Relaxed structures from a DFT study of these cases:
- an O vacancy with added NH near the interface of amorphous HfO2 on amorphous InGa3Zn2O8
- an O vacancy near the interface of amorphous HfO2 on amorphous InGa3Zn2O8

They can include metastable forms and reference structures, such as a clean host or a free molecule. Learned potentials proposed many of the starting structures, and made any amorphous part.

A periodic cell (Ga30HHf40In10NO159Zn20, charge +2), relaxed in HSE06:
261
Lattice="11 0 0 0 11 0 0 0 25.96" pbc="T T T"
Ga 0.917 4.941 0.156
O 0.652 1.461 0.483
Ga 1.866 9.412 0.572
O 4.453 10.964 0.644
O 4.588 5.782 0.743
O 0.584 8.114 0.841
O 10.343 5.9 0.943
O 3.492 8.485 0.903
Zn 4.88 1.877 0.958
In 9.744 2.436 1.049
O 7.78 9.967 1.331
O 1.902 5.613 1.624
O 7.279 5.863 1.727
Zn 7.355 0.841 1.773
Zn 7.176 7.973 1.782
In 9.833 9.838 1.89
O 1.055 10.412 1.946
Zn 5.786 4.583 2.037
O 3.245 1.973 2.098
O 6.301 2.628 2.131
Ga 4.603 9.787 2.096
Ga 1.456 1.341 2.204
Zn 2.732 3.859 2.319
Ga 0.56 6.824 2.285
In 3.532 6.816 2.42
O 9.128 7.791 2.373
O 9.393 0.9 2.513
O 9 3.718 2.499
O 0.892 3.152 2.609
Ga 9.01 5.591 2.55
O 5.343 8.106 2.798
O 5.856 0.06 3.036
O 1.76 7.886 3.203
O 4.203 4.759 3.277
O 3.392 10.18 3.428
Zn 7.639 2.941 3.579
O 10.712 5.778 3.562
Zn 4.113 1.022 3.663
Ga 1.542 9.718 3.705
O 10.332 9.655 4.027
O 1.209 0.749 4.099
Ga 0.399 4.144 4.097
O 8.309 6.004 4.32
In 9.121 7.93 4.522
Ga 6.797 10.623 4.532
In 10.123 0.801 4.562
O 3.719 6.888 4.649
Ga 5.573 7.827 4.65
O 7.179 8.857 4.694
O 8.088 0.879 5.056
O 10.386 2.944 5.094
O 6.765 3.539 5.115
Ga 3.72 5.016 5.075
O 3.725 1.965 5.23
O 1.894 4.64 5.152
Ga 7.378 5.162 5.625
O 1.691 9.374 5.553
O 6.004 6.369 5.663
Ga 2.836 8.014 5.804
O 5.888 0.186 6.036
In 1.984 1.196 6.03
Zn 5.218 2.766 6.098
O 4.616 8.652 6.247
O 9.825 7.802 6.471
O 10.793 0.274 6.636
Zn 0.07 9.271 6.637
O 4.302 4.422 6.74
Ga 7.479 1.029 6.848
Ga 10.512 3.213 6.912
Zn 1.648 5.132 7.065
Ga 4.716 10.297 7.098
O 2.125 7.141 7.229
O 1.201 2.577 7.349
O 10.739 4.981 7.301
Zn 5.725 7.197 7.339
O 8.102 5.182 7.352
O 3.025 10.956 7.409
O 6.36 2.265 7.617
Ga 9.554 6.373 7.583
O 9.126 2.235 7.681
O 8.238 10.68 7.923
Ga 9.884 0.518 8.289
O 7.201 7.667 8.437
In 7.713 3.545 8.744
Ga 4.322 4.451 8.671
O 0.347 9.655 8.657
O 5.616 10.316 8.698
O 4.604 6.52 8.759
O 2.472 4.952 8.861
Ga 2.886 7.114 8.894
Ga 2.111 10.322 8.891
Ga 7.311 9.393 9.012
Zn 1.893 2.524 9.153
Zn 5.47 1.364 9.263
O 10.044 6.934 9.331
O 3.934 2.697 9.354
O 3.233 8.994 9.516
O 6.031 4.549 9.595
O 1.985 0.722 10.024
Ga 10.492 8.651 9.983
O 9.899 0.822 10.133
O 7.181 1.909 10.1
In 6.265 6.608 10.167
O 0.564 3.381 10.317
O 8.79 9.323 10.326
O 1.847 6.895 10.368
O 8.672 4.194 10.593
Ga 1.491 4.981 10.579
Ga 4.626 9.785 10.611
O 6.218 8.822 10.708
Ga 9.356 5.903 10.754
O 4.862 0.536 10.979
Ga 8.3 0.869 11.123
Zn 0.536 0.299 11.166
O 7.971 6.868 11.39
O 0.636 9.212 11.45
In 3.717 2.167 11.524
Zn 6.907 3.337 11.564
O 2.83 4.167 11.611
O 10.917 5.553 11.656
Ga 2.201 8.092 11.723
O 4.958 6.49 11.809
In 10.229 3.072 11.94
Ga 7.757 8.793 11.883
O 3.736 9.073 12.205
O 7.714 10.668 12.387
O 8.238 2.16 12.527
Ga 4.165 5.021 12.465
O 5.249 3.477 12.588
O 0.136 1.254 12.726
O 2.041 6.757 12.998
O 3.013 1.05 13.115
Zn 5.36 7.824 13.115
O 10.178 7.742 13.454
O 7.139 8.313 13.545
Zn 0.162 9.313 13.52
Hf 0.111 5.9 13.67
Zn 3.593 10.262 13.834
N 10.687 3.809 13.929
O 1.105 3.504 13.982
Hf 7.268 0.777 14.149
Hf 1.423 1.499 14.251
H 7.182 5.226 14.251
O 4.051 5.343 14.31
O 1.958 8.885 14.452
Zn 8.575 7.559 14.571
O 9.31 5.761 14.704
Hf 2.932 7.082 14.81
O 5.725 1.922 14.945
O 7.035 4.534 14.9
O 4.724 7.977 14.948
O 5.517 10.516 14.924
O 0.094 10.676 14.92
Hf 5.042 3.774 15.143
O 8.548 2.111 15.16
O 1.286 5.955 15.342
O 8.233 10.579 15.344
O 2.669 0.078 15.578
Hf 9.153 4.027 15.593
O 3.278 2.732 15.661
Hf 9.717 0.756 16.115
O 0.518 1.842 16.072
Hf 4.474 0.814 16.275
Hf 6.064 8.932 16.276
Hf 1.265 9.593 16.343
O 7.75 7.677 16.355
O 2.456 7.755 16.742
O 10.725 8.013 16.735
O 10.912 4.229 16.912
O 5.409 4.15 17.054
Hf 1.784 3.007 17.175
Hf 0.783 6.338 17.247
O 8.378 4.524 17.414
O 4.636 9.899 17.387
O 5.368 7.388 17.566
O 10.205 10.378 17.569
O 5.896 1.27 17.68
O 9.424 1.897 17.848
Hf 6.779 5.82 17.841
Hf 8.965 8.542 17.843
O 7.306 9.759 17.949
O 3.408 1.904 18.005
O 2.139 4.879 18.055
O 2.067 10.104 18.063
Hf 3.606 8.241 18.442
O 0.947 1.912 18.73
Hf 5.264 2.953 18.812
Hf 9.993 3.758 18.794
O 8.127 6.947 18.837
O 10.694 5.814 18.901
O 1.599 7.561 19.058
Hf 10.174 0.598 19.246
Hf 6.538 0.157 19.34
Hf 2.691 0.566 19.445
O 6.011 4.925 19.405
O 10.069 8.447 19.588
O 3.798 6.574 19.701
O 6.947 2.239 19.797
O 4.686 1.043 20.048
Hf 1.781 5.689 20.009
O 3.504 9.559 20.049
O 8.735 4.589 20.076
O 8.465 10.902 20.134
O 0.782 10.861 20.281
O 4.2 3.53 20.441
O 0.642 4.026 20.355
O 9.811 2.222 20.477
Hf 9.444 6.499 20.471
Hf 0.833 8.826 20.574
O 6.237 9.871 20.971
O 2.381 1.716 21.185
Hf 4.764 5.417 21.162
Hf 7.709 3.328 21.338
O 0.404 6.83 21.327
O 8.128 7.73 21.397
Hf 0.553 2.404 21.541
O 2.686 5.638 21.788
Hf 8.16 9.68 21.844
Hf 4.442 9.123 21.866
Hf 4.258 2.096 22.026
O 6.655 4.96 21.954
O 5.349 7.253 22.027
O 10.316 9.484 21.985
O 2.333 8.502 22.057
O 9.117 5.602 22.386
O 4.256 0.033 22.532
O 6.288 2.216 22.498
O 4.291 4.039 22.905
O 8.754 2.846 22.999
Hf 7.266 6.703 22.951
Hf 1.713 6.862 23.098
O 0.525 3.525 23.173
O 0.452 1.004 23.274
O 7.263 8.751 23.512
O 8.728 10.809 23.503
Hf 10.712 10.219 23.781
Hf 9.691 4.444 23.923
O 0.448 8.295 24.019
O 4.296 8.976 24.021
O 3.222 1.786 24.055
Hf 7.159 2.231 24.412
O 3.171 6.405 24.42
O 0.369 5.862 24.489
O 5.859 6.001 24.482
O 6.133 0.358 24.649
Hf 3.985 10.922 24.565
Hf 1.319 2.224 24.705
O 8.603 6.534 24.666
Hf 4.202 4.527 24.787
O 1.972 10.425 25.019
O 8.095 3.938 25.118
Hf 7.551 10.005 25.166
O 5.481 3.049 25.401
Hf 10.262 7.421 25.405
Hf 4.699 7.514 25.36
O 2.394 3.872 25.536
O 9.649 9.444 25.502
O 10.737 3.562 25.559
Zn 7.29 5.533 25.815
O 8.246 1.279 25.897
O 6.373 8.406 25.957

A periodic cell (Ga30HHf40In10NO159Zn20, charge +1, net moment 1 μB), relaxed in HSE06:
261
Lattice="11 0 0 0 11 0 0 0 25.96" pbc="T T T"
O 6.302 8.355 -0.003
Ga 0.848 4.839 0.201
O 0.628 1.335 0.386
Ga 1.8 9.344 0.565
O 4.509 5.732 0.718
O 4.278 10.989 0.667
O 0.531 8.037 0.821
O 3.448 8.454 0.902
Zn 4.752 1.889 1.008
O 10.254 5.829 0.956
In 9.734 2.441 1.108
O 7.679 9.969 1.303
Zn 7.271 0.855 1.7
O 1.819 5.508 1.676
O 7.175 5.856 1.71
Zn 7.068 7.966 1.79
In 9.757 9.824 1.834
O 1.014 10.36 1.94
Ga 1.388 1.291 2.136
O 6.21 2.622 2.15
Zn 5.704 4.579 2.103
Ga 4.484 9.779 2.099
O 3.137 2.029 2.191
Ga 0.5 6.772 2.272
O 9.02 7.8 2.333
O 0.579 3.032 2.386
In 3.452 6.775 2.439
O 9.325 0.863 2.476
Ga 8.886 5.609 2.534
O 8.891 3.724 2.56
Zn 2.615 3.846 2.71
O 5.204 8.085 2.857
O 5.748 0.059 2.986
O 1.707 7.856 3.147
O 4.213 4.938 3.373
O 3.317 10.168 3.471
Zn 7.545 2.861 3.633
O 10.578 5.797 3.553
Zn 4.023 1.007 3.713
Ga 1.483 9.661 3.725
Ga 0.149 4.073 3.879
O 10.268 9.655 3.98
O 1.144 0.759 4.07
O 8.168 6.076 4.285
In 10.059 0.801 4.502
In 9.025 7.978 4.484
Ga 6.723 10.666 4.469
O 1.88 4.291 4.566
Ga 5.413 7.903 4.709
O 7.07 8.903 4.678
O 7.99 0.994 4.932
O 3.453 6.934 4.89
O 10.24 2.969 5.03
O 6.579 3.598 5.082
Ga 3.433 5.093 5.156
O 3.656 1.965 5.281
Ga 7.188 5.226 5.533
O 1.583 9.332 5.584
O 5.872 6.468 5.715
O 5.842 0.255 5.973
In 1.869 1.262 6.008
Zn 5.034 2.937 6.143
Ga 2.743 8.07 6.124
O 4.552 8.73 6.343
O 9.696 7.93 6.446
O 10.768 0.342 6.555
Zn 10.986 9.342 6.69
Ga 7.397 1.141 6.755
Ga 10.428 3.428 6.792
O 4.046 4.56 6.831
Ga 4.712 10.416 7.118
O 1.02 2.649 7.313
O 7.899 5.24 7.26
O 10.502 5.172 7.284
O 2.996 0.035 7.392
Zn 5.637 7.27 7.409
O 9.045 2.364 7.538
O 6.265 2.361 7.563
Ga 9.076 6.655 7.607
O 2.026 7.486 7.712
O 8.254 10.8 7.775
Ga 9.859 0.692 8.167
Zn 0.899 5.954 8.219
O 7.359 7.697 8.248
In 7.652 3.646 8.628
O 5.725 10.46 8.635
O 0.388 9.826 8.673
Ga 4.198 4.715 8.75
O 4.518 6.692 8.885
Ga 7.395 9.472 8.858
Ga 2.175 10.371 8.903
Zn 1.792 2.663 8.998
Zn 5.393 1.606 9.199
O 3.749 2.951 9.204
O 10.156 6.941 9.194
Ga 2.822 7.446 9.453
O 5.995 4.675 9.593
O 2.339 5.528 9.564
O 3.425 9.225 9.625
O 1.926 0.813 9.975
O 9.88 1.045 9.99
O 7.146 2.075 10.041
Ga 10.681 8.701 10
O 8.903 9.355 10.116
In 6.269 6.7 10.203
O 8.844 4.207 10.364
O 6.368 8.888 10.501
Ga 9.499 5.911 10.643
O 1.303 7.859 10.621
O 1.105 3.216 10.717
Ga 4.822 9.975 10.708
O 4.752 0.8 10.816
Ga 8.306 1.023 11.001
Zn 0.446 0.391 11.08
O 8.096 6.889 11.19
In 3.209 2.052 11.298
Ga 1.782 4.91 11.3
Zn 7.117 3.507 11.443
O 10.934 5.386 11.655
Ga 7.908 8.853 11.662
O 3.395 4.08 11.8
In 10.271 3.162 11.875
O 4.994 6.756 11.866
O 10.993 9.582 11.863
O 7.671 10.763 12.169
O 8.35 2.253 12.445
Ga 4.643 5.139 12.535
Ga 1.058 8.078 12.523
O 4.518 9.538 12.455
O 10.823 1.233 12.683
O 2.02 6.355 12.841
O 6.173 4.191 12.9
O 2.588 1.017 12.976
Zn 5.62 8.139 13.194
O 0.888 3.651 13.37
H 8.279 4.803 13.366
O 7.534 8.32 13.362
Zn 10.208 10.47 13.411
O 10.518 7.427 13.473
N 9.174 4.456 13.714
Zn 3.362 10.334 13.671
Hf 0.22 5.527 13.845
Hf 7.188 0.736 14.052
O 2.043 8.681 14.073
Hf 1.212 1.834 14.189
O 5.457 1.929 14.421
O 4.279 5.283 14.394
Zn 8.861 7.566 14.534
Hf 3.142 6.989 14.726
O 8.767 10.602 14.693
Hf 5.658 3.912 14.946
O 4.884 7.99 14.983
O 0.428 10.958 15.113
O 10.565 2.361 15.348
O 1.638 5.711 15.329
O 6.02 10.632 15.314
O 8.037 2.031 15.384
O 2.528 2.364 15.628
O 10.087 5.71 15.591
O 3.204 10.659 15.594
O 7.168 4.882 15.729
Hf 9.156 3.842 15.867
Hf 9.647 0.779 16.093
Hf 4.555 1.111 16.127
O 7.907 7.73 16.23
Hf 1.511 9.537 16.208
Hf 6.13 8.864 16.477
O 2.65 7.726 16.606
O 4.925 3.268 16.672
O 10.934 8.034 16.67
O 0.102 3.981 17.107
Hf 0.675 6.144 17.06
Hf 1.935 3.042 17.393
O 5.447 7.168 17.517
O 10.206 10.363 17.487
O 5.916 1.085 17.626
O 8.595 4.372 17.69
Hf 7.02 5.782 17.656
Hf 9.181 8.5 17.768
O 7.545 9.741 17.813
O 9.417 1.826 17.866
O 3.448 1.764 18.013
O 2.256 4.944 18.034
O 4.979 9.618 18.034
O 2.139 10.042 17.959
Hf 3.666 8.045 18.457
O 0.951 1.719 18.571
Hf 5.303 2.768 18.742
O 8.282 6.9 18.735
Hf 10.087 3.615 18.919
O 6.068 4.643 18.9
O 10.77 5.742 18.907
O 1.658 7.529 19.04
Hf 10.127 0.432 19.226
Hf 6.438 10.901 19.248
Hf 2.698 0.416 19.406
O 10.158 8.443 19.555
O 3.835 6.44 19.736
O 6.943 2.052 19.788
O 4.663 0.897 20.043
Hf 1.763 5.657 19.953
O 3.266 9.409 20.135
O 8.411 10.761 20.101
O 8.856 4.5 20.247
O 0.782 10.792 20.246
O 0.781 3.865 20.273
O 4.332 3.45 20.433
O 9.871 2.072 20.469
Hf 9.469 6.471 20.462
Hf 0.956 8.772 20.565
O 6.173 9.73 20.966
O 2.393 1.643 21.123
Hf 7.625 3.217 21.28
Hf 4.653 5.321 21.275
O 0.399 6.78 21.295
O 8.081 7.673 21.327
Hf 0.571 2.273 21.543
O 6.619 4.913 21.816
O 2.613 5.554 21.789
Hf 8.14 9.614 21.817
Hf 4.388 9.043 21.895
Hf 4.245 1.996 21.996
O 5.286 7.172 22.049
O 10.295 9.447 21.966
O 2.29 8.414 22.174
O 6.242 2.147 22.515
O 9.108 5.672 22.456
O 4.227 10.962 22.539
O 8.694 2.802 22.948
O 4.232 3.963 22.919
Hf 7.231 6.659 22.927
O 0.462 3.464 23.122
Hf 1.616 6.761 23.119
O 0.442 0.924 23.232
O 7.214 8.681 23.483
O 8.686 10.734 23.505
Hf 10.679 10.143 23.773
Hf 9.642 4.371 23.881
O 3.161 1.708 24.035
O 0.324 8.193 23.996
O 4.281 8.927 24.029
Hf 7.101 2.198 24.424
O 5.792 5.939 24.445
O 3.106 6.351 24.412
O 0.295 5.78 24.525
Hf 3.915 10.863 24.575
O 6.079 0.299 24.698
Hf 1.264 2.181 24.674
O 8.481 6.561 24.707
Hf 4.133 4.469 24.816
O 8.005 3.939 25.041
O 1.913 10.283 24.966
Hf 7.493 9.932 25.141
O 5.409 2.992 25.413
Hf 10.175 7.347 25.416
Hf 4.639 7.446 25.352
O 10.659 3.489 25.533
O 2.314 3.822 25.481
O 9.601 9.404 25.527
Zn 7.203 5.5 25.806
O 8.216 1.312 25.899

A periodic cell (Ga30HHf40In10NO159Zn20), relaxed in HSE06:
261
Lattice="11 0 0 0 11 0 0 0 25.96" pbc="T T T"
O 6.307 8.347 0.002
Ga 0.848 4.845 0.194
O 0.621 1.33 0.379
Ga 1.801 9.333 0.559
O 4.508 5.732 0.718
O 4.28 10.981 0.666
O 0.555 8.006 0.803
O 3.452 8.448 0.901
Zn 4.744 1.886 0.999
O 10.247 5.827 0.96
In 9.728 2.432 1.1
O 7.668 9.962 1.318
Zn 7.26 0.85 1.703
O 1.813 5.493 1.68
O 7.172 5.847 1.711
Zn 7.064 7.956 1.796
In 9.746 9.822 1.84
O 1.003 10.343 1.933
Ga 1.378 1.276 2.131
O 6.202 2.608 2.149
Zn 5.7 4.569 2.102
Ga 4.482 9.766 2.095
O 3.129 2.014 2.186
Ga 0.493 6.758 2.272
O 9.022 7.791 2.333
O 0.57 3.013 2.393
In 3.448 6.762 2.435
O 9.324 0.858 2.478
Ga 8.883 5.591 2.533
O 8.881 3.709 2.557
Zn 2.605 3.83 2.706
O 5.199 8.069 2.862
O 5.739 0.045 2.991
O 1.699 7.843 3.145
O 4.206 4.919 3.369
O 3.308 10.154 3.461
Zn 7.543 2.841 3.634
O 10.574 5.778 3.554
Zn 4.012 0.992 3.709
Ga 1.477 9.648 3.725
Ga 0.145 4.054 3.888
O 10.266 9.638 3.979
O 1.144 0.736 4.07
O 8.163 6.056 4.286
In 10.057 0.784 4.508
In 9.026 7.957 4.487
Ga 6.716 10.643 4.47
O 1.877 4.271 4.564
Ga 5.414 7.876 4.713
O 7.069 8.879 4.674
O 7.985 0.97 4.931
O 3.445 6.91 4.888
O 10.233 2.944 5.03
O 6.569 3.578 5.075
Ga 3.43 5.069 5.157
O 3.649 1.938 5.283
Ga 7.192 5.198 5.539
O 1.587 9.311 5.583
O 5.865 6.432 5.71
O 5.838 0.222 5.977
In 1.872 1.219 6.023
Zn 5.03 2.91 6.145
Ga 2.739 8.042 6.13
O 4.552 8.696 6.343
O 9.699 7.901 6.444
O 10.766 0.311 6.548
Zn 10.995 9.308 6.699
Ga 7.398 1.105 6.761
Ga 10.429 3.387 6.798
O 4.036 4.528 6.831
Ga 4.717 10.377 7.128
O 1.02 2.61 7.321
O 10.511 5.139 7.25
O 7.91 5.195 7.262
O 3.004 0.001 7.404
Zn 5.619 7.219 7.412
O 9.044 2.323 7.54
O 6.264 2.33 7.556
Ga 9.082 6.621 7.609
O 2.028 7.455 7.715
O 8.257 10.75 7.757
Ga 9.858 0.641 8.17
Zn 0.891 5.921 8.222
O 7.349 7.645 8.225
In 7.657 3.607 8.647
O 5.742 10.421 8.634
O 0.408 9.804 8.655
Ga 4.159 4.67 8.759
Ga 7.41 9.412 8.848
O 4.502 6.651 8.889
Ga 2.187 10.342 8.926
Zn 1.733 2.625 9.04
Zn 5.394 1.566 9.185
O 3.719 2.897 9.209
O 10.179 6.884 9.176
Ga 2.815 7.407 9.468
O 5.971 4.623 9.571
O 2.324 5.468 9.552
O 3.452 9.193 9.617
O 1.95 0.787 9.996
O 9.861 0.96 9.987
O 7.153 2.021 10.021
Ga 10.717 8.691 10.005
O 8.921 9.239 10.064
In 6.25 6.639 10.204
O 8.824 4.149 10.411
O 6.39 8.846 10.501
Ga 9.529 5.849 10.631
O 1.336 7.874 10.621
O 0.95 3.16 10.716
Ga 4.84 9.927 10.711
O 4.798 0.76 10.822
Ga 8.284 0.945 10.987
Zn 0.456 0.48 11.122
O 8.095 6.805 11.149
In 3.258 2.013 11.3
Ga 1.702 4.79 11.279
Zn 7.072 3.448 11.469
O 0.003 5.506 11.642
Ga 7.947 8.715 11.642
O 3.355 4.061 11.758
O 4.969 6.76 11.848
O 0.015 9.609 11.825
In 10.132 3.196 12.091
O 7.944 10.589 12.191
O 8.084 2.061 12.499
Ga 4.555 5.159 12.53
Ga 1.077 8.123 12.544
O 4.561 9.548 12.474
O 10.74 1.257 12.725
O 2.553 1.001 12.95
O 6.082 4.19 12.855
O 2.073 6.452 12.907
Zn 5.639 8.118 13.208
Zn 9.898 10.478 13.181
O 0.998 3.708 13.349
H 8.531 4.996 13.288
O 7.557 8.197 13.355
O 10.537 7.487 13.482
N 9.339 4.468 13.612
Zn 3.382 10.344 13.681
Hf 0.229 5.589 13.849
Hf 7.221 0.82 14.068
O 2.042 8.758 14.115
Hf 1.224 1.883 14.188
O 5.46 1.954 14.413
O 4.271 5.307 14.396
Zn 8.877 7.489 14.575
Hf 3.132 7.014 14.737
O 8.776 10.648 14.741
Hf 5.674 3.949 14.913
O 4.886 8.015 14.989
O 0.482 0.093 15.233
O 10.559 2.46 15.295
O 6.019 10.666 15.342
O 8.042 2.088 15.389
O 1.66 5.722 15.362
O 2.546 2.403 15.619
O 3.241 10.695 15.602
Hf 9.18 3.958 15.739
O 7.185 4.958 15.652
O 10.124 5.844 15.655
Hf 9.691 0.847 16.086
Hf 4.581 1.139 16.125
Hf 1.519 9.604 16.189
O 7.894 7.762 16.253
Hf 6.123 8.905 16.482
O 2.64 7.747 16.627
O 4.968 3.3 16.655
O 10.954 8.123 16.689
O 0.124 4.024 17.096
Hf 0.699 6.228 17.06
Hf 1.943 3.088 17.381
O 5.44 7.202 17.524
O 10.146 10.413 17.513
O 5.931 1.116 17.644
O 8.6 4.411 17.616
Hf 7.039 5.82 17.621
Hf 9.178 8.542 17.767
O 9.433 1.861 17.881
O 7.52 9.748 17.855
O 3.463 1.813 18.014
O 2.144 10.078 17.964
O 2.282 4.965 18.062
O 4.967 9.655 18.052
Hf 3.666 8.077 18.454
O 0.968 1.76 18.581
Hf 5.318 2.812 18.726
O 8.283 6.926 18.733
Hf 10.069 3.656 18.864
O 6.078 4.683 18.87
O 10.776 5.78 18.898
O 1.656 7.557 19.048
Hf 10.108 0.471 19.239
Hf 6.426 10.923 19.257
Hf 2.685 0.459 19.391
O 10.154 8.47 19.563
O 6.941 2.084 19.798
O 3.838 6.483 19.756
Hf 1.759 5.68 19.949
O 4.655 0.919 20.055
O 3.249 9.437 20.148
O 8.4 10.793 20.127
O 8.83 4.534 20.199
O 0.773 10.827 20.248
O 0.754 3.907 20.28
O 4.344 3.478 20.425
Hf 9.471 6.489 20.442
O 9.844 2.121 20.477
Hf 0.957 8.804 20.562
O 6.17 9.744 20.988
O 2.387 1.682 21.131
Hf 7.655 3.236 21.273
Hf 4.652 5.342 21.27
O 0.395 6.808 21.299
O 8.087 7.686 21.333
Hf 0.56 2.317 21.529
O 6.618 4.923 21.811
O 2.611 5.568 21.791
Hf 8.139 9.627 21.823
Hf 4.379 9.058 21.889
Hf 4.253 2.008 21.973
O 10.292 9.475 21.972
O 5.293 7.187 22.062
O 2.283 8.433 22.187
O 9.106 5.655 22.432
O 6.248 2.16 22.515
O 4.216 10.974 22.54
O 4.229 3.97 22.913
Hf 7.236 6.659 22.914
O 8.691 2.815 22.966
O 0.453 3.482 23.13
Hf 1.609 6.775 23.111
O 0.437 0.938 23.23
O 7.245 8.675 23.505
O 8.682 10.748 23.52
Hf 10.675 10.16 23.776
Hf 9.627 4.393 23.898
O 0.303 8.2 23.992
O 4.288 8.935 24.03
O 3.156 1.716 24.051
Hf 7.102 2.195 24.417
O 5.795 5.937 24.446
O 3.105 6.358 24.409
O 0.297 5.79 24.53
Hf 3.909 10.871 24.571
O 6.073 0.3 24.695
Hf 1.257 2.189 24.666
O 8.501 6.504 24.693
Hf 4.129 4.468 24.807
O 1.911 10.275 24.964
O 8.007 3.918 25.075
Hf 7.49 9.94 25.152
Hf 4.642 7.446 25.342
O 5.406 2.994 25.412
Hf 10.169 7.353 25.417
O 10.658 3.494 25.539
O 2.312 3.829 25.48
O 9.597 9.403 25.544
Zn 7.193 5.489 25.806
O 8.208 1.289 25.901
